Relaxed structures from a DFT study of these cases:
- the reaction C2H3O2* → C2H3O* + O* at a full inhibitor layer of acetic acid (bound by AcOH → C2H3O2* + ½ H2; 7.4 per nm²) on bare W(110)
- the reaction C2H3O2* → CH3* + CO2 at a full inhibitor layer of acetic acid (bound by AcOH → C2H3O2* + ½ H2; 7.4 per nm²) on bare W(110)

They can include metastable forms and reference structures, such as a clean host or a free molecule. Learned potentials proposed many of the starting structures, and made any amorphous part.

A slab (C21H33O20W84), relaxed in r2SCAN+rVV10 with the first 42 atoms held:
158
Lattice="12.9382 0 0 -5.9863 11.47 0 0 0 27.5" pbc="T T F"
W 3.862 0.273 6
W 11.586 0.819 6
W 6.373 1.365 6
W 1.159 1.912 6
W 8.883 2.458 6
W 3.669 3.004 6
W -1.545 3.55 6
W 6.179 4.096 6
W 0.965 4.643 6
W 8.69 5.189 6
W 3.476 5.735 6
W -1.738 6.281 6
W 5.986 6.827 6
W 0.772 7.374 6
W 8.497 7.92 6
W 3.283 8.466 6
W -1.931 9.012 6
W 5.793 9.558 6
W 0.579 10.104 6
W -4.635 10.651 6
W 3.09 11.197 6
W 0 0 8.235
W 7.724 0.546 8.235
W 2.51 1.092 8.235
W 10.235 1.639 8.235
W 5.021 2.185 8.235
W -0.193 2.731 8.235
W 7.531 3.277 8.235
W 2.317 3.823 8.235
W 10.042 4.37 8.235
W 4.828 4.916 8.235
W -0.386 5.462 8.235
W 7.338 6.008 8.235
W 2.124 6.554 8.235
W -3.09 7.101 8.235
W 4.635 7.647 8.235
W -0.579 8.193 8.235
W 7.145 8.739 8.235
W 1.931 9.285 8.235
W -3.283 9.832 8.235
W 4.441 10.378 8.235
W -0.772 10.924 8.235
W 11.597 0.833 10.441
W -1.935 9.015 10.448
W 5.791 9.549 10.447
W 3.085 11.181 10.445
W 3.859 0.281 10.471
W 6.373 1.364 10.487
W 1.173 1.934 10.452
W 8.889 2.467 10.458
W 3.679 3.015 10.477
W -1.546 3.572 10.451
W 6.181 4.093 10.488
W 0.972 4.643 10.472
W 8.69 5.184 10.486
W 3.483 5.727 10.475
W -1.738 6.277 10.479
W 5.978 6.818 10.474
W 0.769 7.371 10.479
W 8.497 7.911 10.461
W 3.269 8.444 10.455
W 0.573 10.108 10.465
W -4.627 10.656 10.453
W 12.908 0.038 12.558
W 10.274 1.614 12.572
W -0.187 2.762 12.646
W 7.144 8.771 12.639
W 4.433 10.378 12.567
W 7.742 0.52 12.682
W 2.502 1.086 12.675
W 5.026 2.192 12.696
W 7.537 3.264 12.691
W 2.292 3.838 12.716
W -0.4 5.483 12.689
W 7.346 5.992 12.682
W 2.132 6.553 12.685
W -3.116 7.123 12.666
W 4.657 7.689 12.667
W -0.599 8.204 12.674
W 1.967 9.274 12.667
W -3.301 9.835 12.671
W -0.759 10.903 12.662
W 10.059 4.297 12.784
W 4.813 4.949 12.782
C 11.197 0.147 14.281
H 12.266 0.18 14.64
H 10.806 1.149 14.595
O -0.102 2.769 14.718
O 7.303 3.189 14.745
O 7.599 6.124 14.719
O -3.322 7.045 14.725
O -0.641 7.974 14.716
O 4.843 8.171 14.731
O 6.961 8.838 14.723
O -3.253 10.069 14.735
O -0.54 10.947 14.731
O 7.52 0.292 14.763
O 2.446 0.808 14.762
O 5.262 2.3 14.786
O 1.941 3.635 14.765
O 10.024 4.192 14.755
O 4.818 5.073 14.752
O -0.4 5.765 14.758
O 2.269 6.828 14.754
O 2.042 9.04 14.756
H 4.694 10.919 14.961
C 8.582 6.631 15.336
C -0.562 6.875 15.349
C 5.866 8.631 15.326
C -3.363 11.166 15.35
C 0.522 11.26 15.343
C 6.288 2.763 15.37
C 0.92 3.173 15.353
C 2.256 7.945 15.358
H 9.16 1.931 15.655
C 10.256 3.798 15.983
C 4.742 5.324 16.034
C 9.813 2.411 16.379
H 3.624 3.533 16.405
H 10.709 1.808 16.539
H 2.75 5.03 16.614
O 5.446 6.138 16.612
C 0.868 3.084 16.843
O -2.156 4.515 16.818
C 3.709 4.545 16.791
C 8.525 6.764 16.818
C -0.685 6.939 16.832
C 2.539 7.947 16.825
C 5.773 9.053 16.759
C 0.567 10.993 16.812
C -3.315 11.162 16.844
C 6.351 2.804 16.865
H 4.895 9.685 16.9
H 3.52 7.497 16.983
H 6.672 9.598 17.038
H 0.396 9.927 16.962
H 0.018 2.476 17.143
H -1.736 6.806 17.079
H 8.877 7.759 17.095
H 3.27 0.534 17.193
H 7.171 2.172 17.199
H 1.796 2.675 17.238
H 6.572 3.823 17.189
H 7.511 6.595 17.164
H -0.356 7.912 17.19
H 2.526 8.957 17.223
H -2.904 10.222 17.207
H -4.326 11.291 17.24
H 1.528 11.279 17.235
H 5.747 0.056 17.316
H 5.421 2.465 17.311
H 9.316 2.494 17.346
H 0.725 4.081 17.262
H 9.2 6.029 17.262
H -0.148 6.128 17.316
H 1.814 7.332 17.355
H 5.66 8.174 17.391
H 3.945 4.566 17.854
